Relaxed structures from a DFT study of an O vacancy holding one H in amorphous In-Zn oxide (In:Zn = 1:5)

They can include metastable forms and reference structures, such as a clean host or a free molecule. Learned potentials proposed many of the starting structures, and made any amorphous part.

A periodic cell (HIn12O77Zn60, charge +1), relaxed in r2SCAN:
150
Lattice="12.2446 0 0 0 12.2446 0 0 0 12.2446" pbc="T T T"
Zn 3.75 5.941 0.04
O 9.207 11.124 0.112
Zn 7.441 10.183 0.473
In 9.54 6.174 0.585
O 5.842 11.133 0.591
Zn 7.726 3.222 0.687
O 3.933 7.884 0.787
In 5.927 0.992 0.898
Zn 11.897 1.607 0.855
O 5.701 3.156 0.961
O 0.639 6.896 1.049
O 0.802 0.048 1.167
O 1.038 3.02 1.246
O 10.026 8.096 1.244
Zn 3.923 11.054 1.324
O 3.891 0.834 1.589
Zn 0.339 4.93 1.63
Zn 2.22 7.916 1.643
Zn 11.81 8.574 1.636
O 1.244 9.633 1.578
In 5.731 6.853 1.655
Zn 2.129 1.529 1.835
O 10.439 1.177 2.039
O 4.074 5.402 2.021
O 7.816 6.376 1.964
O 10.612 5.06 2.084
In 9.622 11.401 2.178
Zn 10.217 3.155 2.438
O 7.96 10.039 2.374
O 8.279 3.166 2.541
Zn 8.493 8.177 2.539
Zn 4.996 3.76 2.7
O 11.097 10.049 2.921
O 6.308 0.664 3.014
O 4.441 10.686 3.14
In 0.753 11.13 3.081
Zn 6.444 10.894 3.18
Zn 8.071 4.973 3.346
Zn 2.751 5.724 3.489
O 2.597 7.699 3.539
O 5.726 7.79 3.525
O 2.207 0.415 3.593
O 0.895 5.106 3.584
In 4.284 0.634 3.739
Zn 7.792 1.671 3.743
Zn 4.113 8.91 3.829
Zn 11.053 5.75 3.922
O 8.988 0.098 4.005
O 6.261 4.625 4.048
Zn 10.666 1.09 4.096
O 4.061 2.722 4.07
O 11.055 2.963 4.226
O 8.787 8.036 4.452
Zn 10.462 9.003 4.475
Zn 1.128 8.096 4.667
O 12.007 12.213 4.668
Zn 5.544 6.261 4.778
Zn 0.453 3.791 4.929
O 9.347 5.129 4.86
O 11.597 7.38 4.862
O 1.193 10.034 4.955
O 6.826 10.482 5.037
Zn 6.982 8.605 5.079
Zn 1.453 0.776 5.273
O 3.726 5.586 5.301
O 7.956 2.44 5.543
Zn 8.594 11.225 5.537
Zn 9.765 3.36 5.674
Zn 6.616 3.814 5.746
O 4.181 8.971 5.803
In 3.504 3.55 5.927
Zn 8.793 6.66 5.907
O 1.607 2.601 5.964
O 10.156 10.131 6.035
O 6.816 6.983 6.128
Zn 11.983 10.877 6.205
Zn 2.56 9.912 6.259
Zn 5.357 10.665 6.29
O 11.878 4.702 6.517
Zn 3.489 7.16 6.468
O 1.609 7.765 6.656
O 5.246 2.384 6.796
In 12.037 6.665 6.95
Zn 4.331 0.591 6.992
Zn 7.07 1.371 6.956
O 10.537 2.268 7.143
O 0.939 12.238 7.066
O 8.159 12.024 7.241
Zn 0.168 1.748 7.251
O 6.718 4.615 7.516
O 9.981 7.099 7.486
Zn 10.068 9.046 7.632
O 6.218 9.663 7.7
Zn 6.253 6.538 7.929
Zn 9.436 0.995 8.137
O 3.355 4.152 8.053
O 11.962 9.724 8.055
Zn 11.343 3.893 8.18
O 2.847 9.997 8.212
O 4.262 6.998 8.282
Zn 5.239 3.62 8.424
Zn 8.182 3.918 8.543
Zn 4.636 8.995 8.513
Zn 7.715 10.511 8.539
O 3.375 0.952 8.609
Zn 2.031 11.764 8.586
O 7.816 2.062 8.693
In 1.337 8.64 8.766
O 0.794 6.571 8.95
H 5.951 11.873 8.888
O 0.486 2.693 8.977
Zn 2.456 2.673 8.971
Zn 2.831 5.787 9.091
O 9.849 4.54 9.212
Zn 9.407 6.533 9.335
O 9.263 9.65 9.309
O 7.407 6.551 9.536
Zn 11.063 10.746 9.471
O 10.384 0.261 9.628
O 6.564 11.766 9.631
Zn 12.02 1.277 10.141
Zn 6.731 1.574 10.236
O 5.901 3.582 10.213
O 1.241 12.219 10.349
O 5.089 9.158 10.41
Zn 6.437 7.812 10.763
O 1.674 8.546 10.834
Zn 3.098 0.653 10.857
Zn 6.926 5.096 10.866
O 10.415 7.045 10.948
O 2.788 2.648 10.963
Zn 10.372 3.865 11.026
O 2.431 5.539 11.01
Zn 5.263 11.075 10.963
In 0.437 6.695 11.132
O 5.005 1.012 11.165
O 11.575 9.953 11.174
Zn 3.489 8.853 11.416
In 9.722 9.077 11.428
Zn 9.431 0.607 11.451
O 10.842 2.045 11.525
Zn 4.585 3.032 11.564
Zn 1.415 3.769 11.613
O 11.999 4.747 11.66
O 8.619 4.565 11.824
O 3.227 10.887 11.782
O 5.697 6.221 11.874
O 7.775 8.493 11.927
In 1.076 10.724 11.939
O 7.732 1.488 11.969

A periodic cell (HIn12O77Zn60, charge +1), relaxed in HSE06:
150
Lattice="12.2446 0 0 0 12.2446 0 0 0 12.2446" pbc="T T T"
Zn 3.743 5.97 0.042
O 9.228 11.134 0.129
Zn 7.462 10.216 0.477
In 9.537 6.176 0.588
O 5.847 11.144 0.586
Zn 7.718 3.22 0.685
O 3.921 7.887 0.794
In 5.921 0.993 0.89
Zn 11.894 1.61 0.857
O 5.695 3.146 0.958
O 0.637 6.908 1.034
O 0.795 0.049 1.179
O 1.036 3.021 1.248
O 10.022 8.09 1.229
Zn 3.936 11.068 1.321
O 3.893 0.843 1.583
Zn 0.328 4.943 1.629
Zn 11.806 8.59 1.6
O 1.245 9.649 1.577
In 5.716 6.841 1.663
Zn 2.207 7.927 1.652
Zn 2.12 1.517 1.837
O 10.432 1.18 2.034
O 4.075 5.405 2.027
O 7.803 6.384 1.952
O 10.604 5.069 2.08
In 9.632 11.398 2.183
O 7.964 10.051 2.375
O 8.277 3.171 2.538
Zn 10.208 3.164 2.452
Zn 8.494 8.185 2.515
Zn 4.994 3.759 2.702
O 11.1 10.05 2.912
O 6.302 0.67 3.002
O 4.449 10.692 3.142
In 0.756 11.123 3.082
Zn 6.452 10.908 3.19
Zn 8.065 4.98 3.34
Zn 2.75 5.73 3.502
O 2.591 7.701 3.542
O 5.72 7.781 3.516
O 2.222 0.394 3.588
O 0.891 5.106 3.58
In 4.286 0.638 3.716
Zn 7.796 1.666 3.73
Zn 4.115 8.912 3.828
Zn 11.049 5.755 3.923
O 8.995 0.095 3.998
Zn 10.68 1.082 4.074
O 4.069 2.709 4.08
O 6.262 4.625 4.051
O 11.054 2.957 4.227
O 8.804 8.026 4.426
Zn 10.474 8.997 4.474
O 12.02 12.211 4.647
Zn 1.135 8.101 4.688
Zn 5.546 6.257 4.78
Zn 0.448 3.793 4.928
O 9.346 5.128 4.857
O 11.604 7.376 4.871
Zn 6.999 8.584 5.033
O 1.2 10.037 4.959
O 6.844 10.464 5.038
Zn 1.46 0.773 5.259
O 3.729 5.573 5.31
O 7.951 2.433 5.534
Zn 8.608 11.222 5.537
Zn 9.759 3.349 5.662
Zn 6.619 3.805 5.745
O 4.175 8.96 5.799
O 1.619 2.602 5.944
In 3.508 3.541 5.927
Zn 8.809 6.668 5.9
O 10.173 10.125 6.034
O 6.829 6.983 6.118
Zn 11.991 10.883 6.197
Zn 2.576 9.931 6.258
Zn 5.381 10.625 6.292
O 11.882 4.701 6.522
Zn 3.48 7.158 6.473
O 1.598 7.749 6.666
O 5.234 2.38 6.799
In 12.04 6.652 6.949
Zn 4.308 0.595 7.018
Zn 7.08 1.369 6.951
O 0.936 0.003 7.051
O 10.534 2.265 7.139
Zn 0.173 1.762 7.234
O 8.165 12.017 7.239
O 6.718 4.617 7.51
O 10.001 7.104 7.486
Zn 10.107 9.051 7.644
O 6.216 9.653 7.731
Zn 6.263 6.547 7.921
O 3.351 4.144 8.049
Zn 9.435 0.991 8.144
O 11.979 9.743 8.082
Zn 11.324 3.885 8.175
O 2.831 9.99 8.211
O 4.26 6.994 8.281
Zn 5.238 3.633 8.417
Zn 4.622 8.993 8.526
Zn 7.724 10.509 8.545
O 3.346 0.938 8.635
Zn 8.164 3.906 8.555
Zn 1.996 11.754 8.586
O 7.809 2.053 8.689
In 1.333 8.63 8.759
O 0.788 6.572 8.947
H 5.965 11.845 8.893
O 0.475 2.689 8.964
Zn 2.444 2.675 8.976
Zn 2.828 5.783 9.091
O 9.835 4.535 9.212
Zn 9.405 6.528 9.336
O 9.28 9.647 9.313
O 7.402 6.555 9.54
Zn 11.069 10.741 9.513
O 10.379 0.258 9.636
O 6.57 11.759 9.639
Zn 12.008 1.281 10.131
Zn 6.735 1.563 10.24
O 5.913 3.587 10.205
O 5.071 9.156 10.419
O 1.217 12.208 10.353
Zn 3.092 0.655 10.834
Zn 6.436 7.824 10.775
O 1.667 8.525 10.814
Zn 6.915 5.113 10.879
O 2.787 2.647 10.962
Zn 10.375 3.878 11.033
O 2.435 5.535 11.013
O 10.411 7.042 10.954
Zn 5.262 11.069 10.966
In 0.441 6.692 11.126
O 5.005 1.004 11.162
O 11.574 9.945 11.221
Zn 3.469 8.866 11.425
In 9.722 9.068 11.425
Zn 9.437 0.616 11.466
O 10.848 2.053 11.526
Zn 4.596 3.012 11.544
Zn 1.428 3.777 11.632
O 12.005 4.759 11.661
O 8.617 4.575 11.835
O 3.209 10.892 11.786
O 5.694 6.238 11.889
O 7.777 8.534 11.91
O 7.726 1.486 11.975
In 1.069 10.746 11.952

A periodic cell (HIn12O77Zn60, charge +1), relaxed in r2SCAN:
150
Lattice="12.2446 0 0 0 12.2446 0 0 0 12.2446" pbc="T T T"
O 9.175 11.12 0.098
Zn 7.42 10.137 0.478
O 5.828 11.104 0.502
In 9.501 6.225 0.588
Zn 7.736 3.199 0.652
O 3.904 7.888 0.708
Zn 11.891 1.607 0.833
In 5.959 0.963 0.858
O 5.723 3.141 0.966
O 0.622 6.923 1.022
O 0.803 0.055 1.157
O 1.019 3.031 1.235
O 9.971 8.127 1.29
Zn 3.945 11.029 1.269
O 3.882 0.83 1.514
Zn 0.32 4.955 1.59
In 5.712 6.873 1.581
Zn 2.214 7.941 1.606
Zn 11.772 8.592 1.615
O 1.225 9.643 1.569
Zn 2.12 1.532 1.778
O 10.434 1.172 2.013
O 4.057 5.396 1.972
O 7.8 6.396 1.959
O 10.594 5.074 2.062
In 9.611 11.393 2.156
Zn 10.225 3.158 2.405
O 7.947 10.041 2.364
O 8.287 3.154 2.513
Zn 5.014 3.782 2.681
Zn 8.393 8.173 2.662
O 11.097 10.071 2.926
O 6.323 0.636 2.973
O 4.438 10.705 3.112
In 0.76 11.143 3.071
Zn 6.439 10.841 3.209
Zn 8.088 4.968 3.28
Zn 2.743 5.757 3.43
O 5.722 7.824 3.409
O 2.596 7.73 3.509
O 2.225 0.438 3.576
In 4.29 0.658 3.618
O 0.889 5.129 3.55
Zn 7.787 1.67 3.72
Zn 4.145 8.915 3.81
Zn 11.065 5.77 3.882
O 8.996 0.112 3.983
O 6.273 4.667 4
Zn 10.682 1.089 4.056
O 4.123 2.714 4.083
O 11.062 2.966 4.194
Zn 10.45 9.021 4.47
Zn 1.129 8.129 4.645
O 8.73 8.132 4.573
Zn 5.574 6.35 4.663
O 12.026 12.231 4.656
O 9.343 5.129 4.827
O 11.593 7.397 4.834
Zn 0.442 3.817 4.899
O 1.231 10.063 4.952
O 6.844 10.514 5.056
O 3.746 5.61 5.233
Zn 1.469 0.805 5.252
O 7.952 2.467 5.518
Zn 8.643 11.239 5.512
Zn 7.041 8.695 5.617
Zn 9.793 3.359 5.651
Zn 6.787 3.987 5.69
O 4.227 8.964 5.794
O 1.611 2.636 5.927
In 3.482 3.61 5.874
Zn 8.841 6.66 5.886
O 10.197 10.151 6.039
O 6.827 6.843 6.113
Zn 2.623 9.955 6.229
Zn 12.011 10.896 6.202
Zn 5.412 10.722 6.309
Zn 3.483 7.156 6.412
O 11.864 4.72 6.497
H 4.709 1.504 6.65
O 1.614 7.773 6.627
O 5.239 2.313 6.795
Zn 7.141 1.364 6.938
In 12.029 6.688 6.928
O 0.963 0.026 7.044
O 10.555 2.282 7.128
Zn 0.189 1.779 7.23
O 8.232 12.025 7.219
O 6.677 4.517 7.519
O 9.987 7.137 7.483
O 6.427 9.403 7.536
Zn 10.045 9.099 7.656
Zn 6.24 6.463 7.918
O 3.344 4.118 8.019
Zn 9.483 0.992 8.134
O 11.976 9.751 8.069
Zn 4.825 12.156 8.126
Zn 11.343 3.909 8.17
O 4.26 6.96 8.225
O 2.894 10.022 8.186
Zn 4.725 8.953 8.379
Zn 5.19 3.632 8.461
Zn 7.625 10.61 8.546
Zn 8.165 3.892 8.594
Zn 1.96 11.764 8.598
O 7.842 2.034 8.69
In 1.368 8.653 8.72
O 3.354 0.894 8.812
O 0.792 6.583 8.916
O 0.497 2.706 8.965
Zn 2.465 2.655 9.007
Zn 2.805 5.79 9.05
O 9.845 4.546 9.202
Zn 9.41 6.536 9.32
O 9.216 9.711 9.312
O 6.283 11.798 9.372
O 7.41 6.501 9.503
Zn 11.069 10.743 9.504
O 10.398 0.264 9.638
Zn 12.015 1.303 10.142
Zn 6.704 1.451 10.164
O 5.913 3.565 10.204
O 5.095 9.13 10.29
O 1.181 12.204 10.359
Zn 6.434 7.792 10.698
O 1.668 8.563 10.792
Zn 3.093 0.638 10.903
Zn 6.929 5.077 10.867
O 10.396 7.062 10.944
Zn 5.301 11.062 10.863
O 2.788 2.656 10.995
Zn 10.368 3.893 11.032
O 2.413 5.549 10.962
In 0.423 6.725 11.104
O 5.017 1.041 11.181
O 11.554 9.927 11.206
Zn 3.502 8.861 11.327
Zn 9.431 0.605 11.432
In 9.683 9.089 11.419
O 10.83 2.069 11.518
Zn 4.604 3.019 11.573
Zn 1.409 3.787 11.601
O 12.001 4.772 11.643
O 3.221 10.883 11.737
O 8.619 4.582 11.829
O 5.678 6.212 11.825
O 7.734 1.476 11.917
O 7.744 8.455 11.903
In 1.067 10.713 11.93
Zn 3.727 5.937 12.242

A periodic cell (HIn12O77Zn60, charge +1), relaxed in HSE06:
150
Lattice="12.2446 0 0 0 12.2446 0 0 0 12.2446" pbc="T T T"
O 9.197 11.128 0.115
Zn 7.44 10.166 0.482
O 5.833 11.113 0.488
In 9.492 6.23 0.597
Zn 7.725 3.197 0.65
O 3.893 7.896 0.713
In 5.951 0.963 0.847
Zn 11.889 1.611 0.837
O 5.715 3.129 0.964
O 0.619 6.936 1.009
O 0.795 0.055 1.171
O 1.019 3.032 1.238
O 9.961 8.123 1.284
Zn 3.961 11.037 1.263
O 3.879 0.836 1.503
Zn 0.306 4.968 1.588
In 5.694 6.861 1.595
Zn 2.201 7.954 1.614
Zn 11.765 8.606 1.584
O 1.223 9.659 1.572
Zn 2.108 1.52 1.788
O 10.426 1.175 2.006
O 4.053 5.398 1.976
O 7.786 6.404 1.956
O 10.585 5.083 2.058
In 9.621 11.387 2.161
Zn 10.215 3.167 2.419
O 7.951 10.053 2.364
O 8.284 3.159 2.509
Zn 5.007 3.78 2.681
Zn 8.386 8.181 2.658
O 11.099 10.071 2.922
O 6.317 0.643 2.958
O 4.449 10.711 3.112
In 0.763 11.134 3.075
Zn 6.449 10.855 3.218
Zn 8.079 4.972 3.281
Zn 2.74 5.763 3.443
O 5.708 7.809 3.406
O 0.883 5.129 3.547
O 2.589 7.732 3.511
O 2.242 0.415 3.576
In 4.293 0.662 3.589
Zn 7.796 1.662 3.702
Zn 4.147 8.916 3.81
Zn 11.063 5.772 3.884
O 9.006 0.108 3.974
Zn 10.698 1.081 4.033
O 6.27 4.659 4.005
O 4.123 2.699 4.091
O 11.059 2.96 4.194
Zn 10.46 9.015 4.475
O 8.737 8.134 4.567
O 12.042 12.231 4.637
Zn 5.58 6.34 4.669
Zn 1.133 8.132 4.663
O 9.345 5.129 4.823
O 11.598 7.393 4.844
Zn 0.436 3.818 4.897
O 1.237 10.064 4.957
O 6.862 10.51 5.057
Zn 1.483 0.796 5.247
O 3.743 5.592 5.243
O 7.955 2.454 5.506
Zn 8.661 11.237 5.511
Zn 9.786 3.349 5.64
Zn 7.046 8.691 5.618
Zn 6.766 3.949 5.688
O 4.221 8.954 5.792
O 1.617 2.635 5.906
In 3.478 3.598 5.875
Zn 8.853 6.665 5.88
O 10.216 10.146 6.041
O 6.837 6.841 6.11
Zn 2.631 9.955 6.236
Zn 12.019 10.903 6.196
Zn 5.428 10.715 6.304
Zn 3.476 7.151 6.416
O 11.872 4.722 6.503
H 4.764 1.499 6.558
O 1.603 7.759 6.637
O 5.241 2.321 6.768
Zn 7.167 1.356 6.935
In 12.031 6.679 6.928
O 0.96 0.035 7.037
O 10.553 2.283 7.126
Zn 0.195 1.792 7.215
O 8.252 12.018 7.22
O 6.677 4.516 7.512
O 10.006 7.14 7.486
O 6.423 9.395 7.54
Zn 10.079 9.104 7.67
Zn 6.249 6.465 7.912
O 3.344 4.103 8.015
Zn 9.49 0.991 8.144
O 11.99 9.767 8.1
Zn 4.808 12.18 8.122
Zn 11.329 3.903 8.168
O 4.259 6.952 8.223
O 2.878 10.011 8.19
Zn 4.717 8.949 8.381
Zn 5.192 3.646 8.455
Zn 7.623 10.609 8.539
Zn 8.15 3.883 8.603
Zn 1.937 11.755 8.599
O 7.84 2.027 8.686
In 1.361 8.644 8.72
O 3.329 0.881 8.826
O 0.787 6.585 8.915
Zn 2.457 2.649 9.013
O 0.49 2.701 8.954
Zn 2.8 5.784 9.049
O 9.834 4.541 9.205
Zn 9.409 6.531 9.325
O 9.227 9.713 9.318
O 6.276 11.8 9.362
O 7.404 6.503 9.509
Zn 11.072 10.74 9.546
O 10.393 0.263 9.651
Zn 12.005 1.307 10.134
Zn 6.712 1.435 10.165
O 5.923 3.574 10.197
O 5.081 9.128 10.291
O 1.157 12.191 10.364
Zn 6.433 7.803 10.71
O 1.661 8.54 10.777
Zn 3.084 0.635 10.9
Zn 6.918 5.095 10.883
Zn 5.305 11.056 10.855
O 2.786 2.652 10.995
Zn 10.37 3.91 11.042
O 2.417 5.544 10.965
O 10.392 7.059 10.955
In 0.427 6.721 11.102
O 5.017 1.033 11.176
Zn 3.486 8.875 11.331
O 11.553 9.918 11.253
In 9.683 9.081 11.418
Zn 9.439 0.616 11.452
O 10.838 2.08 11.519
Zn 4.615 3 11.552
Zn 1.423 3.794 11.621
O 12.01 4.783 11.646
O 3.2 10.886 11.742
O 8.615 4.594 11.843
O 5.676 6.231 11.843
O 7.728 1.472 11.922
O 7.747 8.493 11.886
In 1.059 10.732 11.945
Zn 3.721 5.97 12.242

A periodic cell (HIn12O77Zn60, charge +1), relaxed in r2SCAN:
150
Lattice="12.2446 0 0 0 12.2446 0 0 0 12.2446" pbc="T T T"
Zn 3.736 5.959 0.02
O 9.244 11.112 0.146
Zn 7.45 10.222 0.488
O 5.831 11.131 0.473
Zn 7.731 3.202 0.627
In 9.546 6.174 0.569
In 5.954 0.974 0.828
O 3.929 7.912 0.756
Zn 11.851 1.611 0.854
O 5.708 3.132 0.923
O 0.643 6.894 1.053
O 0.756 0.054 1.186
O 1.014 3.004 1.244
O 10.038 8.097 1.259
Zn 3.98 11.031 1.255
O 3.892 0.833 1.493
Zn 0.328 4.919 1.6
In 5.716 6.884 1.634
Zn 2.227 7.921 1.633
O 1.235 9.633 1.595
Zn 11.819 8.567 1.663
Zn 2.117 1.502 1.759
O 7.812 6.439 1.911
O 4.073 5.419 2.006
O 10.416 1.183 2.069
O 10.598 5.07 2.073
In 9.608 11.437 2.218
Zn 10.212 3.161 2.442
O 7.938 10.081 2.402
O 8.275 3.187 2.49
Zn 8.5 8.216 2.517
Zn 5.03 3.773 2.66
O 11.088 10.072 2.932
O 6.331 0.667 2.978
O 4.459 10.716 3.113
In 0.753 11.137 3.086
Zn 8.097 5.012 3.239
Zn 6.45 10.915 3.278
Zn 2.734 5.722 3.472
O 2.6 7.707 3.537
O 5.699 7.84 3.489
O 2.225 0.421 3.572
In 4.287 0.673 3.611
O 0.876 5.125 3.561
Zn 7.768 1.741 3.746
Zn 4.087 8.959 3.837
Zn 11.077 5.781 3.886
O 4.127 2.717 4.048
O 6.28 4.713 3.952
O 8.95 0.142 4.067
Zn 10.649 1.107 4.137
O 11.086 2.973 4.201
O 8.808 8.086 4.428
Zn 10.478 9.048 4.492
Zn 5.425 6.287 4.683
Zn 1.143 8.113 4.686
O 12.011 12.224 4.659
O 9.332 5.167 4.806
Zn 0.494 3.791 4.901
O 11.594 7.406 4.851
Zn 6.97 8.537 5.017
O 1.221 10.052 4.972
O 6.806 10.421 5.136
Zn 1.467 0.789 5.251
O 3.695 5.539 5.29
O 7.978 2.643 5.486
Zn 8.551 11.204 5.555
Zn 9.864 3.439 5.676
Zn 6.943 4.279 5.697
O 4.178 8.909 5.814
O 1.639 2.613 5.937
In 3.589 3.476 5.939
Zn 8.857 6.716 5.864
O 6.838 6.858 6.001
O 10.136 10.188 6.058
Zn 11.994 10.902 6.208
Zn 2.614 9.964 6.26
O 11.799 4.678 6.47
Zn 3.453 7.106 6.478
Zn 5.419 10.48 6.497
O 1.581 7.728 6.654
Zn 7.014 1.717 6.891
O 5.131 2.259 6.933
In 12.024 6.632 6.931
O 0.959 0.007 7.044
O 8.054 0.018 7.147
O 10.585 2.263 7.108
Zn 0.228 1.778 7.246
Zn 4.47 0.39 7.313
O 6.687 4.686 7.537
O 9.985 7.118 7.464
Zn 10.082 9.068 7.625
O 6.298 9.133 7.764
Zn 6.299 6.764 7.882
H 7.539 11.937 7.941
O 11.962 9.749 8.048
O 3.322 4.124 8.059
Zn 9.448 1.115 8.16
Zn 11.345 3.894 8.191
O 2.803 9.965 8.223
O 4.207 6.973 8.293
Zn 5.223 3.665 8.417
Zn 8.134 4.046 8.628
Zn 4.515 8.951 8.557
Zn 1.937 11.715 8.615
O 3.296 0.868 8.746
O 7.854 2.169 8.669
In 1.299 8.596 8.757
O 0.746 6.528 8.941
Zn 2.473 2.637 9.006
O 0.485 2.703 8.988
Zn 7.497 9.961 8.99
Zn 2.812 5.753 9.092
O 9.867 4.583 9.212
Zn 9.427 6.591 9.342
O 9.3 9.492 9.358
O 7.423 6.589 9.531
Zn 11.066 10.739 9.49
O 6.831 11.688 9.464
O 10.344 0.239 9.598
Zn 11.988 1.278 10.131
Zn 6.808 1.397 10.112
O 5.916 3.617 10.187
O 5.118 9.219 10.395
O 1.138 12.184 10.351
Zn 3.128 0.571 10.835
Zn 6.415 7.811 10.79
O 1.707 8.484 10.808
Zn 5.476 11.169 10.752
Zn 6.914 5.119 10.855
O 2.8 2.576 11.004
Zn 10.373 3.87 11.019
O 2.423 5.493 11.01
O 10.434 7.03 10.976
O 5.085 0.969 11.056
In 0.45 6.674 11.136
O 11.597 9.906 11.159
Zn 9.414 0.566 11.419
Zn 3.498 8.938 11.401
O 10.812 2.036 11.513
Zn 4.625 2.988 11.491
In 9.753 9.063 11.486
Zn 1.431 3.733 11.614
O 12.009 4.726 11.675
O 8.614 4.577 11.802
O 3.156 10.914 11.771
O 7.747 1.472 11.924
O 5.686 6.243 11.86
O 7.769 8.54 11.91
In 1.04 10.743 11.965

A periodic cell (HIn12O77Zn60, charge +1), relaxed in HSE06:
150
Lattice="12.2446 0 0 0 12.2446 0 0 0 12.2446" pbc="T T T"
Zn 3.721 5.988 0.024
O 9.268 11.125 0.163
Zn 7.471 10.258 0.486
O 5.836 11.145 0.468
Zn 7.724 3.196 0.622
In 9.548 6.178 0.568
In 5.944 0.977 0.821
O 3.909 7.914 0.765
Zn 11.851 1.618 0.862
O 5.703 3.123 0.918
O 0.636 6.911 1.035
O 0.748 0.06 1.21
O 1.014 3.008 1.246
O 10.031 8.1 1.236
Zn 3.993 11.041 1.253
O 3.891 0.839 1.489
Zn 0.311 4.936 1.597
In 5.694 6.866 1.648
Zn 2.208 7.933 1.649
Zn 11.813 8.585 1.63
O 1.234 9.653 1.601
Zn 2.109 1.498 1.773
O 7.798 6.455 1.887
O 4.065 5.421 2.014
O 10.409 1.185 2.067
O 10.584 5.084 2.077
In 9.621 11.433 2.222
O 7.943 10.093 2.397
O 8.273 3.192 2.484
Zn 10.201 3.17 2.46
Zn 8.503 8.228 2.49
Zn 5.027 3.774 2.661
O 11.095 10.074 2.929
O 6.325 0.673 2.97
O 4.468 10.719 3.116
In 0.763 11.13 3.099
Zn 8.095 5.026 3.217
Zn 6.46 10.927 3.286
Zn 2.724 5.732 3.492
O 2.585 7.712 3.545
O 5.691 7.829 3.481
O 2.241 0.409 3.572
In 4.29 0.676 3.59
O 0.866 5.121 3.557
Zn 7.775 1.737 3.734
Zn 4.085 8.955 3.833
O 6.285 4.722 3.943
Zn 11.077 5.79 3.894
O 8.957 0.136 4.058
Zn 10.666 1.092 4.118
O 4.136 2.704 4.055
O 11.082 2.962 4.203
O 8.825 8.074 4.399
Zn 10.489 9.042 4.494
Zn 5.427 6.281 4.692
Zn 1.162 8.143 4.741
O 12.027 12.217 4.65
O 9.317 5.163 4.807
Zn 0.487 3.787 4.896
O 11.606 7.409 4.862
Zn 6.988 8.517 4.963
O 1.271 10.076 4.996
O 6.833 10.401 5.134
Zn 1.477 0.785 5.247
O 3.699 5.527 5.297
O 7.977 2.635 5.48
Zn 8.571 11.204 5.556
Zn 9.864 3.426 5.671
Zn 6.99 4.296 5.678
O 4.176 8.891 5.807
O 1.647 2.615 5.918
In 3.593 3.467 5.936
Zn 8.871 6.727 5.857
O 6.851 6.86 5.994
O 10.157 10.183 6.058
Zn 2.718 10.101 6.248
Zn 12.018 10.9 6.212
O 11.78 4.665 6.468
Zn 3.441 7.111 6.48
Zn 5.455 10.423 6.495
O 1.561 7.678 6.669
Zn 7.01 1.726 6.887
O 5.116 2.24 6.93
In 12.016 6.605 6.932
O 0.966 0.016 7.042
O 8.037 0.012 7.144
O 10.58 2.249 7.111
Zn 0.231 1.786 7.233
Zn 4.42 0.384 7.303
O 6.696 4.682 7.519
O 9.998 7.122 7.464
Zn 10.124 9.07 7.637
O 6.296 9.109 7.798
Zn 6.308 6.778 7.876
H 7.526 11.934 7.933
O 3.321 4.107 8.053
O 11.984 9.763 8.075
Zn 9.439 1.1 8.162
Zn 11.323 3.878 8.19
O 2.799 9.957 8.22
O 4.194 6.962 8.292
Zn 5.226 3.679 8.398
Zn 8.109 4.026 8.647
Zn 4.502 8.931 8.577
Zn 1.91 11.698 8.629
O 7.843 2.15 8.667
In 1.309 8.574 8.722
O 3.272 0.849 8.759
O 0.728 6.516 8.937
Zn 2.466 2.629 9.009
O 0.477 2.7 8.976
Zn 7.512 9.955 9.003
Zn 2.8 5.74 9.088
O 9.85 4.57 9.215
Zn 9.421 6.577 9.343
O 9.323 9.504 9.356
O 7.415 6.587 9.537
Zn 11.087 10.738 9.531
O 6.817 11.671 9.455
O 10.34 0.236 9.604
Zn 11.975 1.286 10.12
Zn 6.814 1.364 10.113
O 5.924 3.638 10.171
O 5.089 9.213 10.41
O 1.11 12.177 10.36
Zn 3.12 0.575 10.835
Zn 6.399 7.815 10.806
O 1.703 8.447 10.762
Zn 5.469 11.155 10.752
Zn 6.901 5.137 10.876
O 2.802 2.576 11.001
Zn 10.376 3.883 11.029
O 2.424 5.485 11.012
O 10.426 7.027 10.978
O 5.084 0.962 11.054
In 0.452 6.672 11.124
O 11.6 9.905 11.212
Zn 9.425 0.577 11.436
Zn 3.462 8.945 11.409
O 10.819 2.045 11.517
Zn 4.641 2.972 11.463
In 9.755 9.058 11.475
Zn 1.444 3.743 11.633
O 12.012 4.74 11.683
O 8.611 4.587 11.816
O 3.13 10.918 11.783
O 7.739 1.464 11.926
O 5.676 6.26 11.88
O 7.77 8.602 11.858
In 1.027 10.778 11.99
